Relaxed point defects in YNaS4Zn2 (P-3m1)

Each is one defect in a periodic cell, named by the atoms that it adds and removes. Nearby atoms may have rearranged, and its site needn't be the most stable one. Unless it was free, the lattice is the bulk crystal's, which may come from another functional.

One Na vacancy (Na15S64Y16Zn32, charge -1), relaxed in r2SCAN+rVV10:
127
Lattice="0 0 13.0069 15.4651 0 0 7.7325 13.3932 0" pbc="T T T"
Y 0 0 0
Y 3.853 -0.001 0
Y 7.733 0 0.001
Y 11.613 0 0.001
Y 1.926 3.336 0.001
Y 13.54 3.336 0.001
Y 3.866 6.696 0.001
Y 11.599 6.696 0.001
Y 15.466 6.696 0.013
Y 13.532 10.045 0.013
Y 17.399 10.045 0.013
Y 5.807 10.057 0.001
Y 9.658 10.057 0.001
S 3.876 2.237 1.499
S 7.732 2.234 1.51
S 11.59 2.237 1.499
S 15.465 2.23 1.522
S 5.802 5.578 1.509
S 9.663 5.579 1.509
S 13.527 5.574 1.516
S 17.404 5.574 1.516
S 7.733 8.917 1.499
S 11.591 8.927 1.517
S 15.465 8.928 1.529
S 19.34 8.927 1.516
S 9.665 12.278 1.521
S 13.529 12.284 1.517
S 17.401 12.285 1.516
S 21.266 12.278 1.521
Zn 3.85 2.215 3.816
Zn 7.733 2.223 3.83
Zn 11.618 2.217 3.816
Zn 5.796 5.58 3.829
Zn 9.67 5.58 3.83
Zn 13.534 5.568 3.834
Zn 17.398 5.568 3.835
Zn 7.734 8.948 3.816
Zn 11.593 8.932 3.836
Zn 15.466 8.924 3.846
Zn 19.339 8.932 3.835
Zn 13.524 12.276 3.835
Zn 17.406 12.277 3.835
Zn 15.466 2.188 3.859
Zn 9.63 12.296 3.859
Zn 21.301 12.297 3.859
S 1.952 1.125 4.642
S 13.515 1.126 4.642
S 7.733 11.14 4.642
S 5.8 1.114 4.659
S 9.668 1.115 4.658
S 3.868 4.458 4.656
S 7.734 4.463 4.657
S 11.6 4.46 4.657
S 15.466 4.458 4.657
S 5.803 7.813 4.657
S 9.666 7.812 4.659
S 13.531 7.809 4.663
S 17.403 7.809 4.664
S 11.594 11.163 4.657
S 15.466 11.161 4.662
S 19.337 11.163 4.657
Na 11.678 0.001 6.504
Na 1.898 3.277 6.504
Na 5.784 3.333 6.502
Na 9.684 3.336 6.501
Na 13.575 3.282 6.504
Na 3.876 6.686 6.504
Na 7.734 6.718 6.502
Na 11.606 6.686 6.505
Na 15.469 6.675 6.507
Na 5.838 10.113 6.503
Na 9.623 10.111 6.504
Na 13.512 10.052 6.506
Na 17.418 10.054 6.506
Na 11.52 13.388 6.504
Na 15.471 13.381 6.505
S 7.734 2.226 8.344
S 5.799 5.58 8.346
S 9.669 5.581 8.345
S 11.599 8.929 8.349
S 19.332 8.929 8.349
S 3.862 2.228 8.351
S 11.604 2.229 8.351
S 15.466 2.251 8.365
S 13.536 5.578 8.352
S 17.399 5.579 8.35
S 7.733 8.934 8.351
S 15.466 8.928 8.351
S 9.684 12.266 8.366
S 13.53 12.274 8.35
S 17.402 12.274 8.352
S 21.246 12.266 8.366
Zn 1.898 1.095 9.149
Zn 13.569 1.096 9.148
Zn 7.733 11.205 9.149
Zn 5.792 1.113 9.173
Zn 9.676 1.113 9.174
Zn 15.469 4.442 9.191
Zn 3.861 4.459 9.174
Zn 7.735 4.463 9.163
Zn 11.608 4.459 9.174
Zn 5.802 7.822 9.174
Zn 9.665 7.822 9.173
Zn 13.528 7.811 9.179
Zn 17.404 7.811 9.179
Zn 11.58 11.171 9.191
Zn 15.466 11.167 9.179
Zn 19.352 11.171 9.192
S 1.933 1.115 11.486
S 5.797 1.108 11.491
S 9.669 1.109 11.492
S 13.533 1.115 11.486
S 3.859 4.466 11.492
S 7.734 4.465 11.479
S 11.607 4.466 11.492
S 15.466 4.475 11.508
S 5.794 7.819 11.492
S 9.672 7.819 11.491
S 13.535 7.814 11.499
S 17.397 7.814 11.499
S 7.733 11.163 11.486
S 11.609 11.155 11.508
S 15.465 11.158 11.499
S 19.323 11.155 11.509
Y 5.8 3.348 12.995
Y 9.666 3.348 12.996
Y 7.733 6.697 12.995
